Relaxed structures from a DFT study of a Si vacancy near the interface of Si3N4 on Si(001)

They can include metastable forms and reference structures, such as a clean host or a free molecule. Learned potentials proposed many of the starting structures, and made any amorphous part.

A periodic cell (H18N72Si162, charge -4), relaxed in r2SCAN:
252
Lattice="11.5491 0 0 0 11.5491 0 0.5542 0.4135 28.1478" pbc="T T T"
N 6.865 3.596 0.018
N 11.402 5.074 0.096
Si 6.553 9.012 0.1
N 6.49 10.703 0.082
H 0.158 6.009 0.339
N 4.045 3.929 0.471
N 4.135 0.23 0.576
Si 9.641 0.327 0.713
Si 9.928 4.651 1.032
Si 2.48 3.471 1.167
Si 5.654 3.82 1.229
Si 9.623 9.139 1.188
Si 2.533 11.498 1.246
Si 2.813 7.722 1.327
Si 5.619 11.418 1.434
Si 5.198 7.838 1.545
Si 9.93 2.259 2.211
Si 2.117 5.66 2.357
Si 9.772 6.556 2.405
Si 5.909 5.818 2.515
Si 5.992 1.918 2.571
Si 2.139 9.608 2.589
Si 2.245 1.788 2.698
Si 5.781 9.652 2.946
Si 11.496 9.717 3.532
Si 8.049 9.651 3.603
Si 8.038 2.08 3.724
Si 0.157 6.004 3.713
Si 0.17 2.058 3.781
Si 7.909 5.998 3.78
Si 3.975 5.752 3.879
Si 4.135 1.901 4.037
Si 3.861 9.696 4.161
Si 7.953 11.601 5.037
Si 0.178 4.037 5.09
Si 7.934 4.012 5.101
Si 0.196 7.917 5.096
Si 0.149 11.585 5.057
Si 7.836 7.891 5.172
Si 4.049 3.896 5.286
Si 3.953 7.681 5.309
Si 4.017 11.615 5.453
Si 2.06 3.976 6.546
Si 6.029 3.975 6.544
Si 9.832 4.003 6.502
Si 9.809 7.817 6.485
Si 9.817 11.642 6.5
Si 1.992 0.128 6.603
Si 2.017 7.795 6.596
Si 5.949 7.787 6.57
Si 6.072 11.643 6.57
Si 9.818 2.06 7.846
Si 2.045 2.072 7.931
Si 6 2.051 7.909
Si 2.061 5.882 7.941
Si 5.971 5.882 7.935
Si 9.815 5.917 7.893
Si 2.07 9.725 7.941
Si 5.973 9.711 7.93
Si 9.804 9.717 7.896
Si 4.026 2.084 9.242
Si 7.925 2.091 9.264
Si 11.691 2.093 9.3
Si 4.016 5.903 9.271
Si 7.896 5.907 9.284
Si 11.709 5.897 9.31
Si 4.022 9.736 9.277
Si 7.886 9.7 9.298
Si 11.708 9.714 9.313
Si 4.008 4.004 10.648
Si 4.021 11.69 10.582
Si 7.894 11.688 10.576
Si 11.718 11.686 10.61
Si 7.887 4.01 10.674
Si 11.718 4.012 10.703
Si 4.012 7.806 10.678
Si 7.867 7.786 10.714
Si 11.724 7.793 10.717
Si 2.106 0.176 11.948
Si 5.959 0.189 11.905
Si 5.928 4.046 12.012
Si 9.796 11.648 11.951
Si 2.113 4.046 12.063
Si 9.8 4.039 12.056
Si 2.11 7.809 12.095
Si 5.917 7.796 12.08
Si 9.794 7.761 12.078
Si 9.803 2.039 13.257
Si 2.143 2.082 13.345
Si 5.88 2.098 13.3
Si 9.798 9.734 13.34
Si 2.081 9.827 13.326
Si 5.981 9.834 13.262
Si 5.871 5.877 13.536
Si 2.126 5.913 13.572
Si 9.802 5.896 13.557
Si 7.851 2.009 14.531
Si 11.723 2.018 14.595
Si 4.057 10.005 14.576
Si 7.864 9.725 14.67
Si 11.715 9.769 14.713
Si 4.024 2.18 14.792
Si 7.807 5.834 14.902
Si 11.75 5.92 14.979
Si 4.011 5.915 15.107
Si 7.844 11.705 15.924
Si 4.122 8.199 15.976
Si 11.641 11.717 16.021
Si 4.002 0.275 16.129
Si 7.859 3.744 16.076
Si 11.718 3.793 16.1
Si 7.764 7.856 16.144
Si 11.844 7.97 16.248
Si 3.996 3.8 16.565
H 9.588 9.788 17.184
Si 9.675 0.686 17.28
Si 9.795 3.148 17.276
Si 9.735 8.294 17.307
Si 2.357 8.699 17.393
Si 6.021 11.7 17.385
Si 1.99 11.79 17.4
Si 5.905 8.527 17.466
Si 6.162 3.223 17.628
Si 1.812 3.319 17.725
N 6.054 10.133 18.196
N 2.11 10.259 18.289
N 6.287 1.549 18.462
N 1.622 1.648 18.493
N 2.776 7.472 18.58
H 6.362 6.652 18.792
N 5.669 7.396 18.78
N 9.806 4.003 18.877
N 6.649 4.343 18.947
H 11.589 7.205 18.929
H 6.799 10.095 18.903
N 1.343 4.536 18.954
Si 4.181 6.865 19.432
Si 9.926 11.162 19.391
N 4.021 5.131 19.451
N 11.131 9.897 19.458
Si 1.36 7.364 19.564
Si 9.823 8.717 19.614
Si 8.227 4.08 19.672
Si 11.332 4.259 19.758
Si 1.243 10.162 19.809
Si 0.777 1.379 20.049
N 8.748 10.083 20.124
N 10.663 0.874 20.235
Si 6.418 1.699 20.209
Si 5.372 4.319 20.184
Si 2.473 4.917 20.271
H 10.043 1.661 20.388
N 7.823 2.636 20.625
N 1.627 8.755 20.59
N 5.103 2.722 20.693
N 0.496 2.934 20.664
N 1.745 6.352 20.838
N 1.584 11.552 20.823
H 4.008 10.283 20.86
N 9.305 7.774 20.999
H 6.157 8.71 21.004
N 8.396 5.066 21.091
N 4.15 7.194 21.215
N 10.954 5.084 21.271
N 5.989 0.579 21.502
H 6.526 5.8 21.611
Si 2.57 7.741 21.57
Si 8.364 9.232 21.608
N 5.783 5.116 21.667
Si 9.599 6.168 21.696
N 6.632 9.237 21.736
N 3.095 4.394 21.821
N 3.992 10.412 21.874
Si 11.251 3.507 22.049
Si 8.3 3.607 22.001
Si 4.883 1.816 22.149
Si 4.293 5.721 22.228
Si 2.655 11.487 22.232
Si 5.704 10.589 22.291
N 3.168 1.594 22.362
N 9.787 2.799 22.389
H 11.6 8.807 22.56
Si 2.508 3.129 22.846
H 11.007 11.626 22.78
N 11.309 7.999 23.1
N 0.824 3.075 23.225
N 2.404 8.097 23.158
N 8.971 9.559 23.236
N 9.295 6.438 23.432
N 7.996 3.831 23.714
N 8.22 0.97 23.846
N 5.44 2.061 23.8
N 2.104 10.855 23.803
N 10.891 11.561 23.791
Si 9.109 2.436 23.914
N 4.234 5.965 23.932
Si 9.815 8.112 23.876
Si 1.101 7.458 23.995
N 6.051 10.841 23.994
N 1.363 5.812 24.122
H 4.442 7.945 24.231
Si 9.229 11.105 24.181
Si 6.581 0.903 24.429
N 3.092 3.552 24.378
Si 2.669 9.27 24.36
Si 8.399 5.346 24.5
H 0.614 5.293 24.576
N 4.312 8.84 24.693
Si 2.839 5.224 24.765
Si 0.804 11.574 24.757
Si 11.987 2.776 24.852
N 7.054 6.325 24.899
Si 5.511 5.664 25.044
N 10.283 2.539 25.077
Si 4.476 2.814 25.075
Si 5.574 9.784 25.296
N 1.4 8.465 25.384
N 1.312 1.517 25.516
N 10.085 8.437 25.597
N 5.248 4.156 25.795
N 8.791 10.868 25.84
N 11.947 4.109 25.92
N 9.123 4.902 26.021
N 11.897 10.755 26.115
N 6.552 1.045 26.158
N 3.933 1.755 26.314
Si 10.305 3.734 26.282
N 6.979 8.873 26.27
Si 11.647 9.095 26.339
Si 8.815 9.277 26.413
N 2.828 5.356 26.498
Si 6.789 7.12 26.464
N 4.719 10.608 26.49
N 5.22 6.527 26.594
Si 2.316 1.744 26.945
Si 7.969 0.432 27.007
Si 5.035 0.645 27.014
H 4.067 10.044 27.02
Si 4.456 5.072 27.093
Si 1.419 4.603 27.182
H 10.271 3.281 27.665
Si 8.614 5.141 27.705
N 7.867 6.664 27.671
N 9.016 1.387 27.825
Si 11.996 11.166 27.796
N 2.063 3.204 27.935
H 2.98 8.285 28.039
N 2.053 11.909 27.975
H 7.757 3.042 28.083
H 8.431 7.398 28.104
N 8.825 9.136 28.123
N 11.54 9.427 28.088

A periodic cell (H18N72Si162, charge -3, net moment 1 μB), relaxed in r2SCAN:
252
Lattice="11.5491 0 0 0 11.5491 0 0.5542 0.4135 28.1478" pbc="T T T"
N 6.858 3.596 0.006
N 8.296 8.688 -0.002
N 11.405 5.086 0.079
Si 6.576 9.008 0.123
N 6.531 10.701 0.102
H 0.169 6.018 0.323
N 4.043 3.929 0.471
N 4.133 0.218 0.574
Si 9.671 0.576 0.652
Si 9.935 4.649 1.006
Si 2.482 3.467 1.166
Si 5.654 3.817 1.219
Si 9.677 8.767 1.242
Si 2.826 7.715 1.32
Si 2.533 11.493 1.261
Si 5.622 11.417 1.43
Si 5.206 7.834 1.545
Si 9.954 2.37 2.196
Si 2.131 5.656 2.353
Si 9.792 6.483 2.425
Si 5.914 5.812 2.509
Si 5.999 1.919 2.562
Si 2.169 9.596 2.59
Si 2.265 1.79 2.702
Si 5.783 9.655 2.937
Si 8.06 9.688 3.547
Si 11.535 9.693 3.524
Si 8.052 2.103 3.701
Si 0.189 5.997 3.723
Si 0.185 2.066 3.767
Si 7.903 5.998 3.781
Si 3.986 5.75 3.879
Si 4.152 1.905 4.04
Si 3.877 9.694 4.174
Si 0.152 11.582 5.032
Si 7.973 11.619 5.012
Si 0.192 4.032 5.094
Si 7.94 4.016 5.1
Si 0.216 7.909 5.101
Si 7.872 7.915 5.132
Si 4.06 3.896 5.289
Si 3.972 7.676 5.309
Si 4.031 11.619 5.454
Si 2.072 3.971 6.548
Si 6.039 3.981 6.546
Si 9.84 4.005 6.498
Si 5.979 7.802 6.547
Si 9.824 7.82 6.475
Si 9.828 11.641 6.487
Si 1.995 0.127 6.588
Si 6.091 0.102 6.56
Si 2.038 7.789 6.598
Si 9.827 2.059 7.839
Si 2.051 2.066 7.929
Si 6.011 2.054 7.907
Si 2.073 5.878 7.941
Si 5.991 5.894 7.923
Si 9.823 5.92 7.887
Si 2.079 9.726 7.933
Si 5.988 9.718 7.919
Si 9.815 9.718 7.889
Si 4.034 2.081 9.236
Si 7.934 2.089 9.261
Si 11.696 2.091 9.296
Si 4.032 5.908 9.26
Si 7.907 5.908 9.282
Si 11.717 5.897 9.305
Si 4.034 9.739 9.265
Si 7.898 9.7 9.294
Si 11.718 9.711 9.308
Si 4.018 4.006 10.635
Si 4.031 11.689 10.576
Si 7.903 11.686 10.573
Si 11.723 11.683 10.604
Si 7.895 4.01 10.668
Si 11.723 4.012 10.698
Si 4.021 7.808 10.669
Si 7.877 7.786 10.71
Si 11.73 7.79 10.714
Si 5.965 0.185 11.903
Si 9.804 11.644 11.949
Si 2.113 11.722 11.941
Si 5.932 4.041 12.007
Si 2.123 4.045 12.055
Si 9.807 4.036 12.055
Si 2.12 7.807 12.091
Si 5.924 7.796 12.074
Si 9.801 7.759 12.079
Si 9.81 2.034 13.254
Si 2.15 2.079 13.337
Si 5.888 2.094 13.297
Si 9.802 9.731 13.341
Si 2.084 9.825 13.321
Si 5.984 9.833 13.263
Si 5.879 5.875 13.53
Si 2.135 5.908 13.569
Si 9.806 5.891 13.559
Si 7.858 2.003 14.526
Si 11.731 2.012 14.59
Si 4.058 10.001 14.572
Si 7.868 9.719 14.671
Si 11.717 9.765 14.71
Si 4.029 2.175 14.785
Si 7.811 5.829 14.898
Si 11.758 5.914 14.975
Si 4.02 5.911 15.1
Si 7.85 11.702 15.922
Si 4.118 8.199 15.977
Si 11.645 11.713 16.02
Si 4.007 0.269 16.126
Si 7.864 3.735 16.073
Si 11.721 3.785 16.098
Si 7.767 7.847 16.144
Si 11.842 7.965 16.246
Si 3.997 3.794 16.562
H 9.593 9.78 17.173
Si 9.68 0.676 17.282
Si 9.797 3.146 17.28
Si 9.736 8.288 17.312
Si 2.355 8.687 17.4
Si 6.026 11.695 17.386
Si 1.991 11.785 17.405
Si 5.906 8.521 17.467
Si 6.168 3.217 17.633
Si 1.811 3.312 17.732
N 6.065 10.127 18.189
N 2.11 10.251 18.286
N 6.286 1.545 18.462
N 1.625 1.641 18.496
N 2.774 7.459 18.58
H 6.369 6.657 18.809
N 5.665 7.391 18.778
N 9.806 3.997 18.88
N 6.65 4.337 18.949
H 11.589 7.198 18.931
H 6.806 10.089 18.899
N 1.342 4.529 18.956
Si 4.18 6.856 19.435
Si 9.926 11.156 19.398
N 4.02 5.122 19.453
N 11.131 9.89 19.459
Si 1.36 7.354 19.569
Si 9.822 8.712 19.62
Si 8.227 4.073 19.676
Si 11.332 4.252 19.764
Si 1.243 10.155 19.812
Si 0.779 1.371 20.057
N 8.748 10.079 20.13
N 10.664 0.869 20.235
Si 6.415 1.692 20.215
Si 5.371 4.311 20.187
Si 2.472 4.909 20.275
H 10.044 1.655 20.395
N 7.82 2.629 20.628
N 1.631 8.747 20.59
N 5.1 2.713 20.695
N 0.496 2.927 20.667
N 1.744 6.344 20.843
N 1.583 11.543 20.831
H 3.994 10.272 20.881
N 9.304 7.769 21.004
H 6.155 8.704 21.008
N 8.396 5.058 21.095
N 4.15 7.186 21.217
N 10.952 5.074 21.278
N 5.985 0.571 21.507
H 6.527 5.792 21.613
Si 2.57 7.735 21.575
Si 8.361 9.227 21.615
N 5.783 5.107 21.669
Si 9.598 6.161 21.7
N 6.629 9.231 21.741
N 3.094 4.384 21.824
N 3.985 10.406 21.894
Si 8.298 3.599 22.005
Si 11.247 3.494 22.053
Si 4.877 1.807 22.153
Si 4.293 5.712 22.229
Si 5.7 10.581 22.299
Si 2.647 11.48 22.251
N 3.163 1.586 22.368
N 9.782 2.786 22.394
H 11.596 8.806 22.564
Si 2.504 3.12 22.848
H 11.02 11.59 22.817
N 11.307 7.999 23.105
N 0.82 3.058 23.227
N 2.404 8.097 23.162
N 8.966 9.553 23.248
N 9.295 6.433 23.435
N 7.993 3.827 23.718
N 5.429 2.05 23.808
N 2.096 10.85 23.83
N 10.888 11.539 23.826
N 8.217 0.962 23.866
Si 9.105 2.431 23.921
N 4.232 5.954 23.932
Si 9.814 8.105 23.881
Si 1.101 7.455 23.996
N 6.05 10.832 24.002
N 1.362 5.81 24.117
H 4.448 7.942 24.228
Si 9.223 11.095 24.198
Si 6.572 0.896 24.435
N 3.08 3.543 24.384
Si 2.673 9.264 24.369
Si 8.396 5.343 24.499
H 0.611 5.286 24.56
N 4.316 8.829 24.703
Si 2.835 5.218 24.763
Si 0.794 11.554 24.799
Si 11.988 2.765 24.855
N 7.05 6.321 24.9
Si 5.508 5.652 25.043
N 10.282 2.539 25.082
Si 4.46 2.803 25.084
Si 5.576 9.777 25.305
N 1.399 8.461 25.39
N 1.292 1.504 25.542
N 10.087 8.426 25.606
N 5.241 4.145 25.798
N 11.955 4.107 25.911
N 8.795 10.861 25.864
N 9.125 4.908 26.02
N 6.536 1.029 26.164
N 11.878 10.741 26.171
N 3.907 1.741 26.324
Si 10.312 3.746 26.272
N 6.988 8.87 26.287
Si 11.648 9.071 26.35
Si 8.822 9.264 26.429
N 2.827 5.354 26.497
Si 6.783 7.116 26.464
N 4.718 10.592 26.504
N 5.215 6.522 26.592
Si 7.963 0.433 27.001
Si 5.016 0.637 27.012
Si 2.29 1.734 26.969
H 4.082 10.017 27.042
Si 4.453 5.068 27.092
Si 1.421 4.604 27.176
H 10.313 3.333 27.669
Si 8.607 5.14 27.7
N 7.851 6.655 27.675
N 8.987 1.458 27.771
N 2.054 3.206 27.944
Si 11.954 11.127 27.858
H 2.989 8.285 28.034
N 2.002 11.911 28.025
H 7.743 3.041 28.05
H 8.416 7.386 28.105
N 11.544 9.368 28.122

A periodic cell (H18N72Si162, charge -2), relaxed in r2SCAN:
252
Lattice="11.5491 0 0 0 11.5491 0 0.5542 0.4135 28.1478" pbc="T T T"
N 6.865 3.701 0.029
H 7.758 7.073 -0.002
N 8.566 8.773 0.015
N 11.454 5.053 0.109
Si 9.808 1.022 0.344
N 6.715 10.756 0.345
N 4.041 3.994 0.486
N 4.137 0.184 0.581
Si 10.185 8.448 0.75
Si 9.98 4.719 0.99
Si 7.305 9.315 1.076
Si 2.489 3.519 1.178
Si 5.65 3.922 1.226
Si 2.94 7.786 1.296
Si 2.545 11.512 1.308
Si 5.596 11.476 1.484
Si 5.376 7.963 1.597
Si 9.937 2.513 2.226
Si 2.166 5.731 2.319
Si 9.867 6.545 2.43
Si 5.948 2.01 2.577
Si 5.914 5.899 2.559
Si 2.064 9.606 2.582
Si 2.282 1.84 2.719
Si 5.541 9.757 3.089
Si 7.818 9.748 3.578
Si 11.439 9.761 3.624
Si 8.016 2.188 3.689
Si 0.252 6.081 3.733
Si 0.192 2.123 3.771
Si 7.938 6.052 3.76
Si 3.982 5.811 3.897
Si 4.135 1.986 4.088
Si 3.649 9.768 4.276
Si 7.958 0.163 4.994
Si 0.16 0.104 5.082
Si 0.202 4.097 5.089
Si 7.956 4.085 5.107
Si 7.866 7.937 5.124
Si 0.223 7.971 5.153
Si 4.043 3.973 5.319
Si 3.939 7.726 5.334
Si 3.977 0.152 5.503
Si 6.072 0.14 6.548
Si 9.813 0.144 6.493
Si 6.038 4.041 6.542
Si 9.848 4.055 6.501
Si 5.965 7.864 6.537
Si 9.815 7.875 6.487
Si 2.059 4.031 6.572
Si 2.03 7.829 6.649
Si 1.97 0.216 6.658
Si 6.01 2.104 7.895
Si 9.81 2.113 7.851
Si 5.986 5.954 7.919
Si 9.803 5.966 7.895
Si 5.991 9.764 7.925
Si 9.804 9.768 7.902
Si 2.028 2.144 7.976
Si 2.055 5.921 7.977
Si 2.071 9.781 7.958
Si 4.032 2.127 9.238
Si 7.917 2.132 9.269
Si 11.668 2.137 9.322
Si 4.028 5.949 9.265
Si 7.891 5.948 9.289
Si 11.694 5.934 9.321
Si 7.892 9.739 9.308
Si 11.71 9.749 9.322
Si 4.034 9.781 9.27
Si 4.028 0.181 10.573
Si 7.895 0.178 10.579
Si 11.711 0.17 10.61
Si 4.022 4.047 10.639
Si 7.88 4.052 10.679
Si 11.696 4.051 10.715
Si 4.022 7.847 10.669
Si 7.875 7.819 10.717
Si 11.72 7.821 10.726
Si 2.107 0.198 11.933
Si 5.956 0.218 11.907
Si 5.92 4.068 12.023
Si 9.796 11.667 11.954
Si 2.115 4.063 12.052
Si 9.788 4.06 12.075
Si 2.121 7.828 12.094
Si 5.92 7.824 12.081
Si 9.794 7.781 12.096
Si 2.145 2.096 13.333
Si 5.885 2.117 13.306
Si 9.801 2.051 13.26
Si 2.075 9.85 13.312
Si 9.793 9.754 13.345
Si 5.976 9.864 13.264
Si 5.882 5.901 13.54
Si 2.141 5.916 13.569
Si 9.797 5.907 13.579
Si 7.852 2.011 14.529
Si 11.727 2.017 14.582
Si 4.045 10.013 14.562
Si 7.859 9.732 14.669
Si 11.709 9.771 14.701
Si 4.023 2.18 14.781
Si 7.807 5.832 14.912
Si 11.765 5.909 14.97
Si 4.022 5.911 15.097
Si 7.846 11.709 15.923
Si 4.114 8.209 15.961
Si 11.643 11.717 16.012
Si 4.009 0.268 16.124
Si 7.867 3.729 16.083
Si 11.719 3.776 16.099
Si 7.771 7.856 16.135
Si 11.838 7.967 16.232
Si 3.995 3.784 16.574
H 9.615 9.772 17.12
Si 9.683 0.662 17.281
Si 9.798 3.14 17.289
Si 9.739 8.285 17.305
Si 2.356 8.664 17.395
Si 6.026 11.685 17.393
Si 1.985 11.77 17.405
Si 5.903 8.509 17.453
Si 6.175 3.195 17.655
Si 1.804 3.281 17.744
N 6.068 10.11 18.173
N 2.099 10.232 18.261
N 6.278 1.527 18.468
N 1.623 1.613 18.496
N 2.774 7.396 18.524
N 5.65 7.343 18.714
H 6.401 6.667 18.823
N 9.81 3.969 18.885
H 11.589 7.138 18.878
H 6.792 10.072 18.903
N 6.656 4.307 18.955
N 1.336 4.489 18.952
N 4.02 5.061 19.432
Si 4.181 6.794 19.394
N 11.119 9.87 19.446
Si 9.916 11.136 19.401
Si 1.357 7.295 19.52
Si 9.8 8.697 19.618
Si 8.231 4.037 19.692
Si 11.333 4.217 19.785
Si 1.235 10.13 19.803
Si 0.778 1.336 20.076
N 8.726 10.063 20.104
N 10.66 0.853 20.216
Si 6.412 1.66 20.24
Si 5.373 4.273 20.199
Si 2.477 4.859 20.274
H 10.042 1.629 20.425
N 1.639 8.699 20.514
N 7.827 2.591 20.629
N 5.102 2.681 20.715
N 0.507 2.895 20.678
N 1.753 6.306 20.803
N 1.578 11.504 20.842
H 3.969 10.295 20.911
N 9.266 7.742 20.973
N 8.406 5.015 21.101
H 6.096 8.651 21.057
N 4.169 7.142 21.162
N 10.955 5.034 21.293
N 5.982 0.542 21.521
Si 2.595 7.705 21.501
H 6.529 5.764 21.618
Si 8.329 9.219 21.606
N 5.784 5.08 21.667
Si 9.598 6.141 21.701
N 6.602 9.216 21.736
N 3.092 4.346 21.822
N 3.966 10.396 21.927
Si 8.314 3.555 22.017
Si 11.251 3.444 22.075
Si 4.881 1.774 22.185
Si 4.29 5.681 22.225
Si 5.685 10.559 22.331
Si 2.624 11.456 22.312
N 3.165 1.556 22.386
N 9.788 2.725 22.405
H 11.55 8.779 22.504
Si 2.502 3.084 22.862
N 11.265 7.95 23.016
H 11.098 11.392 23.01
N 2.419 8.073 23.07
N 0.821 2.975 23.239
N 8.957 9.562 23.208
N 9.278 6.411 23.415
N 8.009 3.79 23.723
N 5.43 2.025 23.845
N 8.216 0.938 23.915
Si 9.106 2.397 23.946
N 4.226 5.909 23.921
Si 1.097 7.417 23.865
Si 9.783 8.099 23.852
N 2.075 10.818 23.895
N 1.367 5.771 24.036
N 6.04 10.822 24.015
N 10.887 11.429 24.005
H 4.468 7.909 24.216
Si 2.686 9.208 24.317
Si 9.194 11.05 24.265
N 3.06 3.507 24.404
Si 6.568 0.859 24.484
H 0.602 5.253 24.456
Si 8.396 5.319 24.485
N 4.329 8.809 24.663
Si 2.817 5.197 24.752
Si 12 2.688 24.876
N 7.04 6.238 24.884
Si 5.503 5.609 25.041
Si 0.774 11.407 25.002
N 10.284 2.542 25.105
Si 4.445 2.775 25.11
N 1.395 8.411 25.233
Si 5.629 9.707 25.309
N 10.017 8.446 25.532
N 1.231 1.417 25.652
N 5.215 4.119 25.825
N 12.005 4.078 25.882
N 8.767 10.863 25.934
N 9.15 4.929 26.021
N 7.026 8.804 26.024
N 6.512 0.962 26.231
Si 10.358 3.794 26.245
N 3.884 1.696 26.335
Si 11.676 8.806 26.293
Si 6.778 7.153 26.396
Si 8.724 9.234 26.425
N 11.909 10.532 26.423
N 2.818 5.367 26.481
N 4.758 10.513 26.532
N 5.217 6.526 26.562
Si 4.975 0.566 27.008
Si 2.288 1.735 27.02
Si 7.947 0.406 27.069
Si 4.441 5.098 27.084
H 4.146 9.907 27.064
Si 1.43 4.604 27.174
N 7.865 6.741 27.626
N 8.919 1.561 27.745
H 10.416 3.394 27.665
Si 8.623 5.228 27.686
N 11.7 8.091 27.789
H 7.711 3.137 28.036
N 2.077 3.226 27.966
H 3.089 8.363 28.02
Si 11.929 11.195 28.045
N 1.993 0.424 28.12
H 11.997 6.521 28.063
